Relaxed structures: amorphous SiO2/HfO2 with an oxide layer of 75% Sc and 25% Ce

Each slab has the added oxide between SiO2 below and HfO2 above. Learned potentials melted, quenched and relaxed it. DFT then relaxed only its middle, for up to 12 steps.

A slab (Ce2Hf24O109Sc6Si24), relaxed in r2SCAN:
165
Lattice="10.5 0 0 0 10.5 0 0 0 29" pbc="T T F"
O 3.78 10.468 5.222
O 1.109 0.936 5.3
O 9.047 0.356 5.511
O 6.567 9.819 5.48
O 8.426 7.992 5.639
Si 2.573 0.771 5.981
Si 8.095 9.594 6.013
Si 10.237 1.318 6.135
O 10.096 2.97 6.146
O 6.473 6.124 6.137
Si 5.128 10.182 6.146
O 3.135 2.263 6.32
O 8.878 5.301 6.384
Si 7.968 6.648 6.494
O 5.051 3.951 6.665
O 5.435 1.147 6.827
O 4.681 8.892 7.031
Si 4.541 2.48 7.116
Si 9.962 4.317 7.108
Si 5.628 5.337 7.288
O 0.673 5.413 7.387
O 2.347 10.496 7.417
O 8.275 9.634 7.625
O 10.433 0.871 7.69
O 2.32 7.533 7.806
O 4.578 6.407 7.896
Si 3.906 7.888 8.044
O 7.896 7.128 8.063
Si 0.96 6.769 8.281
O 10.276 7.886 8.269
Si 1.273 0.52 8.521
O 6.603 4.826 8.486
O 9.624 3.639 8.555
Si 8.754 8.41 8.577
O 4.354 2.448 8.722
O 1.851 1.897 9.18
O 4.082 8.366 9.538
O 1.202 6.246 9.749
O 1.042 10.022 9.786
Si 3.234 2.336 9.941
Si 8.892 3.22 10.031
O 7.692 2.178 10.071
Si 6.835 5.206 10.062
O 8.504 8.636 10.131
Sc 0.987 4.438 10.221
O 8.321 4.697 10.412
O 6.784 6.719 10.71
O 2.713 3.654 10.761
O 4.074 1.398 10.908
O 5.743 4.322 10.877
Sc 5.892 2.185 11.01
O 10.187 3.02 11.009
Si 4.067 8.321 11.145
Si 7.972 7.683 11.344
Si 1.272 9.488 11.332
O 5.366 9.185 11.495
O 0.5 8.106 11.581
O 2.814 9.192 11.636
O 4.118 6.857 11.851
O 8.99 6.664 12.04
O 0.678 5.345 12.138
O 0.829 0.122 12.412
Si 0.035 6.843 12.505
O 7.602 8.722 12.518
O 6.413 0.687 12.618
Si 6.238 9.55 12.777
O 5.408 2.949 12.925
Ce 4.905 5.184 12.905
Ce 0.89 3.371 13.192
Si 6.336 1.909 13.762
O 7.822 2.39 13.904
O 2.967 4.828 13.855
Si 1.05 0.51 13.994
O 2.32 1.563 14.064
O 0.202 7.19 14.05
O 5.668 9.156 14.199
O 10.376 1.635 14.282
O 6.134 5.152 14.704
O 0.708 4.454 14.883
O 0.971 9.804 15.023
O 5.539 1.433 15.072
Si 2.208 5.014 15.334
Sc 8.771 1.843 15.539
Sc 3.661 1.831 15.686
Sc 0.55 8.055 15.753
Si 7.223 5.151 15.916
O 2.244 6.53 15.939
Sc 5.769 9.952 15.935
O 7.786 0.166 16
O 8.074 6.528 15.977
O 2.865 3.733 16.112
O 8.075 3.744 16.097
O 3.745 10.463 16.253
O 6.637 5.152 17.506
O 1.505 8.608 17.603
O 9.387 8.598 17.627
O 6.704 8.837 17.602
O 9.398 1.761 17.672
O 4.253 2.074 17.727
O 1.742 1.622 17.778
O 6.9 1.731 17.933
O 1.476 5.132 17.917
O 3.993 5.237 17.945
O 4.026 8.522 17.915
Hf 8.049 7.022 17.976
Hf 2.763 10.28 18.049
O 9.16 5.245 18.087
Hf 2.73 6.857 18.13
Hf 7.984 10.482 18.079
Hf 2.74 3.482 18.234
Hf 8.018 3.465 18.215
Hf 0.226 1.639 19.292
Hf 5.421 1.762 19.347
Hf 0.124 8.657 19.329
Hf 0.14 5.177 19.407
Hf 5.366 5.25 19.363
O 6.549 6.955 19.389
Hf 5.406 8.686 19.354
O 1.272 10.348 19.524
O 1.26 3.367 19.649
O 6.536 3.57 19.599
O 1.292 6.977 19.591
O 6.52 10.422 19.557
O 4 0.009 19.676
O 9.268 10.436 19.709
O 9.282 3.347 19.809
O 9.235 7.077 19.788
O 4.013 3.462 19.861
O 4.014 6.928 19.859
O 5.155 1.703 21.477
O 10.402 1.703 21.472
O 5.154 5.204 21.478
O 10.405 5.199 21.47
O 5.158 8.7 21.476
O 10.404 8.7 21.472
O 2.63 1.706 21.674
O 7.875 1.704 21.665
O 2.628 5.206 21.672
O 7.877 5.207 21.665
O 2.627 8.707 21.674
O 7.879 8.704 21.666
Hf 3.744 3.457 21.962
Hf 8.992 3.455 21.952
Hf 3.741 6.957 21.964
Hf 8.993 6.955 21.953
Hf 3.743 10.456 21.965
Hf 8.992 10.456 21.954
Hf 1.156 1.704 23.058
Hf 6.409 1.702 23.06
Hf 1.155 5.202 23.058
Hf 6.411 5.205 23.059
Hf 1.154 8.704 23.059
Hf 6.411 8.701 23.06
O 5.116 3.457 23.435
O 10.362 3.455 23.426
O 5.115 6.959 23.434
O 10.362 6.955 23.427
O 5.117 10.454 23.434
O 10.363 10.454 23.427
O 2.304 3.455 23.486
O 7.556 3.455 23.478
O 2.301 6.955 23.487
O 7.559 6.953 23.483
O 2.303 10.455 23.489
O 7.558 10.453 23.481

A slab (Ce2Hf24O109Sc6Si24), relaxed in r2SCAN:
165
Lattice="10.5 0 0 0 10.5 0 0 0 29" pbc="T T F"
O 0.8 4.905 5.248
O 2.121 7.28 5.232
O 3.674 9.359 5.538
O 4.831 1.484 5.642
O 0.813 2.128 5.594
O 10.127 7.461 5.603
O 3.021 3.514 5.709
Si 0.868 6.426 5.816
O 6.137 9.443 5.873
Si 1.425 3.586 5.997
O 0.05 10.174 6.006
Si 4.831 10.38 6.116
Si 3.241 7.932 6.204
Si 4.372 2.923 6.398
O 5.405 4.219 6.382
O 4.287 6.705 6.389
O 6.742 6.724 6.625
Si 9.913 8.779 6.557
Si 0.687 0.964 6.744
O 8.355 8.876 6.787
Si 6.857 8.357 6.869
Si 5.452 5.758 6.995
O 1.055 6.288 7.435
O 2.126 0.716 7.486
O 1.073 3.748 7.572
O 2.691 8.242 7.722
O 4.603 10.493 7.708
O 4.023 2.496 7.941
O 10.264 1.556 7.967
O 0.096 8.623 8.019
Si 3.498 0.993 8.339
Si 1.317 7.613 8.325
O 6.269 8.581 8.355
O 5.309 5.519 8.602
Si 0.381 2.865 8.726
O 9.693 3.482 9.66
O 3.198 0.589 9.838
O 1.562 2.605 9.818
O 1.57 7.378 9.883
O 4.116 8.185 9.896
Si 5.703 8.475 9.868
O 7.64 4.912 9.983
Si 6.18 5.613 9.998
O 6.416 7.138 10.456
Si 2.65 1.836 10.716
Si 8.819 4.185 10.835
Si 2.816 7.915 10.788
O 4.039 2.642 10.87
O 5.962 9.731 10.859
O 5.32 4.907 11.156
O 2.382 9.223 11.573
O 9.802 5.168 11.687
O 3.135 6.722 11.814
Si 4.588 3.711 11.912
O 8.122 3.284 12.016
O 8.077 9.057 12.023
O 2.051 1.303 12.093
O 0.018 10.201 12.158
Si 6.71 9.914 12.305
O 7.221 0.958 12.503
O 10.24 7.6 12.462
Si 1.623 10.29 12.499
O 3.263 4.228 12.661
Si 9.531 9.031 12.676
Si 7.137 2.473 13.042
O 5.616 3.071 12.993
Si 2.849 5.732 13.023
Si 10.224 6.066 12.962
O 1.268 5.725 13.467
O 5.881 9.527 13.615
O 1.962 10.019 14.008
O 9.284 5.892 14.271
O 9.315 9.309 14.264
O 3.643 6.135 14.353
O 7.455 2.538 14.653
O 10.148 2.702 15.057
Ce 9.338 0.924 15.387
Sc 9.259 4.337 15.633
O 6.977 7.58 15.557
Sc 5.706 9.454 15.617
O 0.911 7.787 15.678
Sc 2.034 6.228 15.761
Hf 5.364 6.422 15.787
Sc 2.327 9.463 15.806
O 4.177 7.934 15.98
Ce 9.19 7.929 15.954
O 4.072 0.006 16.197
O 7.659 10.169 16.195
Sc 5.966 3.174 16.315
O 4.448 4.609 16.319
O 7.25 4.753 16.263
O 0.514 5.082 16.277
O 0.46 10.335 16.314
O 6.188 1.552 17.646
O 2.342 6.347 17.828
O 9.161 6.476 17.823
O 9.283 1.183 17.888
O 5.712 6.452 17.854
O 9.249 3.93 17.954
O 2.231 9.098 17.991
O 9.251 9.078 18.048
O 5.819 9.294 18.033
O 2.206 1.102 18.083
O 2.273 3.885 18.192
Sc 3.942 10.433 18.223
O 5.812 3.946 18.26
Hf 0.563 5.104 18.316
Hf 7.538 10.472 18.275
Hf 3.99 5.069 18.4
Hf 7.52 5.198 18.356
Hf 0.544 10.467 18.371
Hf 9.284 2.533 19.544
Hf 2.303 7.784 19.518
Hf 5.723 7.875 19.521
O 4.164 1.39 19.639
Hf 2.309 2.436 19.581
Hf 5.849 2.454 19.607
O 0.521 6.646 19.646
Hf 9.247 7.766 19.586
O 4.023 6.618 19.741
O 7.463 6.666 19.748
O 7.564 1.349 19.833
O 0.464 1.395 19.852
O 0.443 3.9 19.998
O 7.619 3.926 20.004
O 0.519 9.139 20.007
O 4.004 9.12 19.986
O 7.531 9.165 19.991
O 4.035 3.871 20.051
O 2.277 2.746 21.672
O 5.774 2.748 21.674
O 9.276 2.742 21.676
O 2.276 7.994 21.688
O 5.775 7.995 21.688
O 9.275 7.991 21.687
O 2.277 0.02 21.875
O 5.779 0.02 21.878
O 9.277 0.015 21.88
O 2.276 5.272 21.873
O 5.782 5.272 21.878
O 9.279 5.27 21.874
Hf 0.527 4.158 22.158
Hf 4.028 4.16 22.158
Hf 7.529 4.158 22.161
Hf 0.528 9.406 22.172
Hf 4.027 9.407 22.172
Hf 7.526 9.405 22.174
Hf 2.278 1.496 23.257
Hf 5.778 1.496 23.259
Hf 9.278 1.491 23.26
Hf 2.278 6.739 23.267
Hf 5.779 6.741 23.269
Hf 9.279 6.738 23.267
O 0.53 2.787 23.629
O 4.024 2.788 23.629
O 7.523 2.785 23.631
O 0.528 8.033 23.643
O 4.026 8.034 23.643
O 7.523 8.032 23.645
O 0.528 0.348 23.69
O 4.028 0.349 23.688
O 7.528 0.347 23.693
O 0.527 5.592 23.689
O 4.027 5.593 23.687
O 7.533 5.592 23.692

A slab (Ce2Hf24O109Sc6Si24), relaxed in r2SCAN:
165
Lattice="10.5 0 0 0 10.5 0 0 0 29" pbc="T T F"
O 8.537 1.519 5.373
O 7.627 9.33 5.409
O 7.318 6.586 5.475
O 8.149 4.062 5.647
O 9.685 7.836 5.605
O 0.241 3.421 5.715
O 1.026 5.926 5.879
Si 9.214 2.897 6.032
O 5.529 4.662 6.019
Si 8.112 7.9 6.039
Si 7.677 0.293 6.103
Si 7.079 5.138 6.209
O 2.837 4.144 6.267
O 6.146 0.677 6.537
Si 1.261 4.443 6.516
Si 0.442 7.311 6.457
O 1.574 8.473 6.723
Si 4.309 4.074 6.945
O 4.557 2.524 7.257
O 8.451 0.153 7.521
O 9.367 2.627 7.63
O 7.882 7.853 7.66
O 7.405 5.312 7.801
Si 5.653 1.527 7.856
O 10.353 6.924 7.908
O 3.285 7.091 8.021
O 0.984 4.418 8.136
Si 2.449 8.462 8.107
Si 8.473 1.536 8.39
O 4.376 4.827 8.38
O 7.002 2.208 8.459
O 3.362 9.729 8.455
Si 7.291 6.694 8.649
O 5.745 7.101 8.797
O 5.478 0.388 8.97
Si 4.351 6.326 8.956
O 1.398 8.478 9.339
Si 10.44 7.811 9.36
Si 0.828 3.864 9.727
Si 4.137 10.395 9.659
O 9.343 8.957 9.772
O 8.907 1.071 9.866
O 9.797 4.33 10.117
O 7.944 6.362 10.069
O 3.627 1.302 10.317
O 0.949 2.383 10.393
O 4.02 6.242 10.523
O 1.965 4.675 10.619
O 10.426 6.768 10.596
O 4.267 9.216 10.726
Si 8.795 10.181 10.705
Si 9.249 5.685 10.766
O 4.504 3.745 11.107
O 7.245 9.959 11.241
Si 3.39 4.967 11.29
Si 4.349 2.167 11.489
O 5.843 1.614 11.862
O 2.254 10.171 12.068
O 9.659 10.449 12.057
Si 3.624 9.319 12.232
O 8.775 5.414 12.3
Si 6.333 0.141 12.424
Ce 1.049 1.344 12.442
O 3.369 2.126 12.752
O 3.295 7.871 12.776
O 3.46 5.28 12.881
O 4.954 9.95 12.969
O 9.066 7.909 13.105
Ce 6.455 4.663 13.413
Si 9.187 6.384 13.617
Si 3.764 6.676 13.749
O 7.24 0.083 13.769
O 5.393 6.654 13.937
Hf 9.013 9.622 14.031
O 7.224 3.073 14.133
O 1.34 2.754 14.228
O 0.115 6.041 14.175
O 10.494 0.338 14.504
O 7.908 6.021 14.569
O 2.748 0.001 14.665
Sc 3.41 1.81 14.744
O 2.955 6.773 15.102
O 5.178 1.396 15.436
O 5.804 4.678 15.529
O 8.134 8.951 15.728
Si 1.433 3.259 15.787
Sc 1.148 6.363 15.821
Sc 6.299 10.184 15.84
O 0.331 8.338 15.87
Hf 1.292 10.155 15.915
O 2.907 3.96 16.02
Hf 6.371 6.628 16.026
Sc 6.497 2.817 16.104
O 5.359 8.354 16.168
O 0.338 4.332 16.267
O 7.628 1.147 16.531
O 1.838 1.769 16.504
O 7.979 6.607 17.267
Hf 9.257 8.194 17.412
O 2.598 9.749 17.529
O 4.826 2.854 17.63
O 5.067 6.294 17.56
O 10.467 6.465 17.634
O 10.407 10.19 17.61
O 2.591 6.528 17.704
O 5.193 10.265 17.654
Hf 3.795 4.745 17.811
Sc 9.247 4.707 17.764
O 9.926 2.719 17.924
O 7.393 3.715 17.888
Hf 4.019 8.115 17.874
Sc 3.701 1.105 17.969
Hf 8.855 1.019 18.119
O 7.951 9.481 18.411
O 2.126 4.386 18.95
O 2.149 1.252 19.243
Hf 0.85 2.845 19.337
Hf 6.081 2.983 19.272
Hf 1.172 6.495 19.263
Hf 1.17 9.867 19.3
Hf 6.267 10.061 19.332
O 7.396 1.338 19.438
O 2.311 8.197 19.516
O 10.246 8.204 19.502
O 4.8 4.5 19.65
O 5.01 8.42 19.565
O 4.871 1.224 19.718
O 10.136 4.715 19.665
O 10.173 1.05 19.818
O 0.823 2.931 21.386
O 6.071 2.936 21.365
O 0.822 6.435 21.388
O 6.069 6.44 21.367
O 0.823 9.938 21.387
O 6.068 9.946 21.363
O 3.542 2.938 21.569
O 8.796 2.932 21.573
O 3.539 6.439 21.565
O 8.796 6.436 21.576
O 3.539 9.939 21.567
O 8.796 9.935 21.571
Hf 4.659 1.189 21.848
Hf 4.657 4.689 21.849
Hf 4.657 8.19 21.846
Hf 9.914 1.184 21.868
Hf 9.911 4.684 21.87
Hf 9.912 8.187 21.87
Hf 2.078 2.935 22.968
Hf 7.319 2.934 22.954
Hf 2.078 6.436 22.968
Hf 7.319 6.437 22.955
Hf 2.078 9.937 22.968
Hf 7.319 9.938 22.952
O 0.783 1.188 23.345
O 6.027 1.193 23.324
O 0.781 4.686 23.345
O 6.026 4.691 23.322
O 0.782 8.188 23.345
O 6.027 8.196 23.317
O 3.227 1.185 23.385
O 8.469 1.183 23.387
O 3.225 4.688 23.383
O 8.465 4.684 23.386
O 3.226 8.187 23.384
O 8.466 8.187 23.388

A slab (Ce2Hf24O109Sc6Si24), relaxed in r2SCAN:
165
Lattice="10.5 0 0 0 10.5 0 0 0 29" pbc="T T F"
O 0.289 7.352 5.337
O 8.168 8.371 5.336
O 7.539 0.433 5.495
O 8.546 5.795 5.545
O 2.95 8.216 5.542
O 5.524 9.154 5.467
O 7.878 3.098 5.871
Si 9.219 7.242 5.87
Si 7.068 9.426 5.937
O 3.415 0.221 6.198
O 10.325 4.081 6.242
Si 4.06 9.236 6.197
O 9.895 1.526 6.264
Si 1.636 7.568 6.263
Si 8.265 1.59 6.372
O 1.94 2.366 6.391
Si 8.732 4.411 6.364
Si 0.412 2.685 6.807
O 2.099 6.208 7.036
Si 2.875 1.327 7.241
O 9.375 7.399 7.487
O 1.203 8.597 7.453
O 7.112 9.356 7.569
O 4.313 8.902 7.748
O 4.19 2.051 7.887
O 8.316 4.594 7.907
O 7.849 1.303 7.951
O 9.588 9.929 8.201
Si 10.303 8.498 8.251
O 1.874 0.763 8.431
O 0.317 2.795 8.436
O 5.764 4.244 8.437
O 3.12 4.274 8.461
Si 2.657 5.803 8.511
O 6.474 6.724 8.507
Si 8.041 10.284 8.537
Si 5.131 7.742 8.749
Si 4.426 3.384 8.79
Si 7.017 5.154 8.78
O 3.954 6.67 8.967
Si 1.024 1.738 9.487
O 1.459 5.926 9.586
O 10.422 8.087 9.787
O 7.696 10.228 10.083
O 5.469 8.459 10.179
O 4.639 2.994 10.291
O 7.314 4.736 10.342
O 0.212 0.743 10.449
O 1.804 2.728 10.56
Si 0.682 6.916 10.587
O 7.38 2.075 11.296
O 10.031 6.191 11.434
O 1.818 7.734 11.409
Si 7.618 0.466 11.53
Si 7.3 3.689 11.586
Si 4.511 2.807 11.845
Si 5.596 8.697 11.767
O 4.271 1.283 12.149
Si 1.698 3.061 12.164
O 6.285 10.16 12.16
Sc 0.3 0.194 12.308
O 5.816 3.752 12.406
O 4.07 8.823 12.394
O 8.859 0.17 12.478
O 3.252 3.618 12.525
O 8.528 4.175 12.51
O 0.701 4.255 12.552
Si 9.854 5.146 12.677
O 6.344 7.628 12.717
Si 2.639 8.077 12.736
O 1.235 1.76 12.985
O 1.803 9.327 13.426
O 2.699 6.849 13.722
Sc 4.72 0.399 13.823
O 9.709 5.957 14.031
Sc 4.675 4.277 14.426
O 5.312 2.147 14.514
Hf 6.206 7.663 14.721
O 3.05 0.508 15.054
O 2.893 4.304 15.111
O 4.961 6.159 15.075
O 5.362 9.357 15.089
Si 1.974 9.761 15.059
O 8.301 1.392 15.273
O 0.484 10.258 15.318
Hf 2.652 6.28 15.693
O 7.93 7.813 15.675
Sc 9.426 6.234 15.944
O 2.578 8.533 15.95
Sc 10.06 1.254 16.119
Ce 6.82 2.423 16.106
Sc 2.868 2.465 16.162
O 7.989 4.623 16.212
O 0.919 5.639 16.32
O 0.894 2.688 16.431
O 4.913 3.612 16.434
O 9.814 7.855 17.364
Hf 8.277 9.014 17.42
O 6.05 0.738 17.538
Ce 4.418 9.693 17.529
O 3.034 0.929 17.648
O 3.328 6.114 17.634
O 9.405 0.213 17.72
O 6.254 8.524 17.682
O 2.728 3.546 17.979
Hf 0.692 4.106 17.953
O 6.217 5.803 17.991
O 9.705 5.532 18.061
O 9.291 2.957 18.151
Hf 7.928 4.62 18.231
Hf 4.61 4.425 18.311
O 6.548 3.199 18.435
O 4.334 8.225 19.244
Hf 9.996 7.116 19.336
O 1.172 8.137 19.317
O 8.149 8.21 19.289
Hf 9.841 1.371 19.415
Hf 2.674 1.824 19.436
Hf 2.729 6.969 19.436
Hf 6.213 7.216 19.379
Hf 6.06 1.525 19.464
O 0.88 2.825 19.514
O 4.445 2.891 19.67
O 1.097 5.588 19.748
O 4.462 0.346 19.828
O 1.047 0.41 19.9
O 7.925 0.728 19.913
O 4.508 5.715 19.94
O 7.922 5.714 19.941
O 2.743 1.612 21.541
O 6.239 1.609 21.54
O 9.742 1.607 21.54
O 2.735 6.86 21.536
O 6.242 6.858 21.538
O 9.744 6.857 21.538
O 2.74 4.334 21.731
O 6.242 4.332 21.732
O 9.742 4.329 21.727
O 2.742 9.586 21.732
O 6.241 9.582 21.73
O 9.742 9.581 21.729
Hf 0.992 0.202 22.023
Hf 4.492 0.202 22.024
Hf 7.992 0.199 22.022
Hf 4.491 5.449 22.019
Hf 7.993 5.449 22.02
Hf 0.99 5.451 22.02
Hf 2.741 2.866 23.124
Hf 6.241 2.864 23.123
Hf 9.742 2.865 23.122
Hf 2.74 8.114 23.12
Hf 6.241 8.115 23.12
Hf 9.742 8.114 23.121
O 0.992 1.574 23.495
O 4.492 1.575 23.497
O 7.991 1.573 23.492
O 0.989 4.016 23.549
O 4.491 4.016 23.549
O 0.991 6.823 23.494
O 4.487 6.824 23.487
O 7.993 6.823 23.49
O 0.99 9.265 23.55
O 4.492 9.264 23.549
O 7.99 9.264 23.549
O 7.993 4.015 23.55

A slab (Ce2Hf24O109Sc6Si24), relaxed in r2SCAN:
165
Lattice="10.5 0 0 0 10.5 0 0 0 29" pbc="T T F"
O 8.62 4.161 5.28
O 0.747 5.16 5.438
O 5.714 4.137 5.472
O 2.702 7.331 5.565
O 5.277 7.773 5.751
O 3.892 2.138 5.899
Si 7.195 4.681 5.95
O 7.341 6.293 5.889
Si 10.064 4.243 6.099
O 3.81 9.864 6.077
O 3.202 4.806 6.188
Si 2.022 5.938 6.154
Si 4.367 3.67 6.322
Si 3.845 8.242 6.319
O 0.061 2.708 6.448
O 7.486 8.92 6.537
Si 6.628 7.547 6.605
O 9.301 0.423 6.718
Si 3.911 0.792 6.857
Si 8.727 9.537 7.369
O 7.202 4.192 7.488
O 1.394 6.51 7.537
O 9.757 8.275 7.451
Si 9.943 1.676 7.572
O 9.688 4.899 7.551
O 2.667 0.768 7.868
O 5.21 1.019 7.853
O 4.679 3.568 7.912
O 3.847 7.892 7.923
O 6.277 7.185 8.172
Si 0.535 7.675 8.257
Si 8.517 4.153 8.408
O 8.979 2.593 8.524
O 1.433 8.998 8.501
O 0.371 0.977 8.704
Si 5.148 2.332 8.84
O 8.257 10.079 8.819
Si 1.675 0.043 8.905
O 2.246 3.916 8.998
Si 4.896 7.31 9.03
O 4.471 5.743 9.337
O 6.507 2.068 9.673
Si 3.628 4.458 9.749
O 0.056 7.142 9.687
O 8.217 4.68 9.935
O 4.254 2.93 10.123
O 0.154 4.599 10.208
O 4.947 8.172 10.363
Si 8.4 9.901 10.397
Si 1.536 3.9 10.506
O 1.872 0.05 10.551
O 8.515 8.357 10.824
O 9.706 0.187 10.909
O 2.793 4.781 11.146
Si 9.353 4.758 11.123
Si 9.919 7.6 11.089
O 7.086 10.431 11.14
Si 6.476 1.444 11.178
O 1.391 2.602 11.439
Si 0.587 10.228 11.623
O 5.049 1.102 11.82
O 9.414 6.245 11.824
O 0.464 8.61 11.811
O 7.454 2.378 12.037
Sc 3.002 1.536 12.135
O 9.588 3.838 12.416
Ce 4.977 9.117 12.46
O 3.126 10.199 12.932
O 0.663 0.54 12.986
Sc 0.366 2.563 13.476
Si 7.332 3.103 13.459
O 7.33 4.706 13.486
O 2.484 2.366 13.913
O 0.432 6.586 13.925
O 4.583 7.764 13.929
O 5.943 2.649 14.132
O 6.054 9.833 14.253
O 8.627 2.564 14.443
Ce 9.325 5.327 14.422
Sc 1.904 10.463 14.703
O 0.491 3.966 14.867
O 0.768 8.953 15.063
Sc 5.406 0.972 15.26
Si 0.666 7.403 15.313
Sc 5.415 4.24 15.525
O 3.531 4.888 15.594
Hf 5.515 8.268 15.632
O 3.61 0.049 15.719
O 0.946 1.413 15.816
O 6.575 6.63 15.802
Hf 2.371 3.096 15.886
O 4.334 2.557 16.128
Si 8.217 2.64 16.082
O 9.823 6.846 16.143
O 7.469 4.07 16.186
O 7.154 1.446 16.278
O 1.732 6.779 16.364
O 4.225 7.722 16.992
O 5.621 10.034 17.047
O 9.389 2.48 17.166
Hf 3.483 5.994 17.355
O 1.778 4.41 17.515
Sc 7.269 5.906 17.617
O 1.761 9.867 17.636
O 5.326 4.878 17.659
Hf 3.7 0.285 17.786
Hf 0.254 0.818 17.771
O 8.952 10.321 17.791
O 2.379 1.93 17.92
O 9.13 5.051 17.887
Hf 0.392 6.039 17.881
Hf 6.941 0.582 18.188
O 7.664 7.611 18.39
O 5.079 1.604 18.638
O 2.337 6.746 18.836
O 7.402 2.359 19.032
O 10.488 7.61 18.97
Hf 5.577 3.507 19.245
Hf 9.034 3.529 19.185
Hf 8.879 8.833 19.245
O 0.153 2.191 19.289
Hf 1.87 3.373 19.296
Hf 1.831 8.67 19.291
O 3.689 4.279 19.645
O 3.501 9.861 19.581
O 0.335 4.737 19.7
O 7.199 4.748 19.662
O 0.247 10.01 19.724
O 7.274 10.015 19.791
O 1.954 3.491 21.369
O 5.452 3.496 21.366
O 8.961 3.49 21.368
O 1.957 8.74 21.376
O 5.456 8.744 21.374
O 8.965 8.739 21.377
O 1.953 0.768 21.571
O 5.455 0.77 21.566
O 8.957 0.766 21.57
O 1.956 6.018 21.569
O 5.457 6.022 21.561
O 8.958 6.019 21.566
Hf 3.706 4.908 21.85
Hf 7.206 4.909 21.849
Hf 0.207 4.905 21.854
Hf 0.207 10.154 21.862
Hf 3.703 10.156 21.859
Hf 7.205 10.157 21.858
Hf 1.954 2.245 22.956
Hf 5.454 2.246 22.95
Hf 8.955 2.243 22.954
Hf 1.957 7.491 22.961
Hf 5.458 7.492 22.956
Hf 8.96 7.49 22.959
O 0.204 3.539 23.33
O 3.703 3.541 23.325
O 7.203 3.539 23.32
O 0.21 8.786 23.339
O 3.705 8.788 23.332
O 7.208 8.788 23.33
O 0.203 1.097 23.384
O 3.705 1.1 23.381
O 7.203 1.099 23.379
O 0.206 6.344 23.382
O 3.71 6.345 23.378
O 7.207 6.346 23.377
